Relaxed surfaces of MgZnNiMnTi4O12 (P1)

Miller indices refer to the conventional cell with roughly a = 5.1 Å, b = 5.6 Å, c = 8.9 Å, alpha = 105.3°, beta = 90.0°, gamma = 117.4°. A slab's termination, or an adsorbate's site, needn't be the most stable one. Unless it was free, the lattice is the bulk crystal's, which may come from another functional.

A (010) slab with H added as an adsorbate (1 H, 2 Mg, 2 Mn, 2 Ni, 24 O, 8 Ti and 2 Zn atoms, net moment 1 μB), relaxed in r2SCAN+U with the first 12 atoms held:
41
Lattice="5.0818 0 0 -0.0051 8.8079 0 0 0 23.4608" pbc="T T F"
Ni 2.533 1.434 6.681
Mn 5.074 5.851 6.729
O 3.17 5.793 7.148
O 0.894 7.528 7.139
O 0.707 1.392 7.163
O 3.406 3.04 7.166
O 0.967 4.216 7.151
O 3.503 8.696 7.158
Ti 5.066 2.884 7.997
Ti 2.536 7.336 7.987
Ti 2.504 4.363 8.46
Ti 0.014 8.79 8.474
O 4.216 4.238 9.334
O 1.772 5.879 9.323
O 4.115 7.385 9.298
O 4.364 1.504 9.356
O 1.582 2.977 9.366
O 1.667 8.65 9.357
Zn 5.035 5.847 10.267
Mg 2.555 1.456 10.369
Ni 0.024 2.885 10.746
Mn 2.483 7.27 10.933
O 3.312 0.109 11.811
O 3.496 5.672 11.811
O 0.624 7.099 11.849
O 3.384 2.803 11.898
O 0.958 1.506 11.967
O 0.833 4.307 11.969
Ti 2.606 4.338 12.704
Ti 0.029 8.687 12.862
Ti 2.567 1.177 13.187
Ti 0.002 5.772 13.249
Mg 5.075 2.819 13.379
O 4.184 1.228 14.03
O 4.082 4.392 13.993
O 1.826 2.856 14.118
O 1.662 5.567 14.059
O 4.376 7.212 14.134
O 1.625 8.752 14.167
Zn 2.547 7.161 14.447
H 2.152 3.099 14.987

A (010) slab (2 Mg, 2 Mn, 2 Ni, 24 O, 8 Ti and 2 Zn atoms), relaxed in r2SCAN+U with the first 12 atoms held:
40
Lattice="5.0818 0 0 -0.0051 8.8079 0 0 0 23.4608" pbc="T T F"
Ni 2.533 1.434 6.681
Mn 5.074 5.851 6.729
O 3.17 5.793 7.148
O 0.894 7.528 7.139
O 0.707 1.392 7.163
O 3.406 3.04 7.166
O 0.967 4.216 7.151
O 3.503 8.696 7.158
Ti 5.066 2.884 7.997
Ti 2.536 7.336 7.987
Ti 2.504 4.363 8.46
Ti 0.014 8.79 8.474
O 4.212 4.231 9.331
O 1.775 5.883 9.323
O 4.118 7.383 9.297
O 4.363 1.505 9.355
O 1.576 2.981 9.371
O 1.675 8.652 9.35
Zn 5.037 5.833 10.26
Mg 2.555 1.454 10.362
Ni 0.009 2.901 10.756
Mn 2.518 7.28 10.933
O 3.4 0.145 11.809
O 3.514 5.688 11.807
O 0.634 7.212 11.805
O 0.945 1.418 11.892
O 3.385 2.819 11.902
O 0.823 4.366 11.938
Ti 5.052 8.763 12.737
Ti 2.565 4.342 12.796
Ti 5.057 5.829 13.185
Ti 2.566 1.397 13.261
Mg 0.017 2.897 13.49
O 1.575 0.017 13.998
O 4.227 1.235 13.997
O 1.879 2.917 14.001
O 4.109 4.49 14.004
O 1.653 5.679 13.992
O 4.372 7.346 14.013
Zn 2.539 7.274 14.344
